Relaxed structures from a DFT study of a free-standing 0.45 nm diameter [001] nanowire of Ru2Si (Pnma); 9 atoms per repeat

They can include metastable forms, forms that only their symmetry keeps from distorting, and reference structures, such as a clean host or a free molecule. Many lattices were held, and may come from another functional.

A wire (6 Ru and 3 Si atoms), relaxed in PBEsol:
9
Lattice="7.3983 0 0 0 15 0 0 -7.5 12.9904" pbc="T F F"
Ru 5.429 4.138 5.039
Si 2.92 4.491 5.391
Ru 0.365 4.461 5.619
Ru 4.208 2.621 6.362
Si 6.668 2.436 6.473
Ru 1.714 2.62 6.491
Ru 5.746 4.375 7.446
Ru 3.158 4.346 7.684
Si 0.716 4.261 7.953

A wire (6 Ru and 3 Si atoms), relaxed in r2SCAN:
9
Lattice="7.3983 0 0 0 15 0 0 -7.5 12.9904" pbc="T F F"
Si 2.624 4.245 5.174
Ru 5.194 4.37 5.285
Ru 0.235 4.546 5.685
Ru 4.312 2.569 6.372
Ru 1.782 2.52 6.541
Si 6.757 2.474 6.46
Ru 3.23 4.503 7.371
Ru 5.887 4.262 7.649
Si 0.902 4.261 7.921

A wire (6 Ru and 3 Si atoms), relaxed in r2SCAN:
9
Lattice="7.3983 0 0 0 15 0 0 -7.5 12.9904" pbc="T F F"
Si 2.586 4.201 5.163
Ru 5.024 4.394 5.326
Ru 0.265 4.599 5.678
Si 6.788 2.525 6.344
Ru 4.38 2.484 6.428
Ru 1.772 2.514 6.59
Ru 3.263 4.465 7.368
Ru 5.923 4.249 7.644
Si 0.925 4.319 7.915
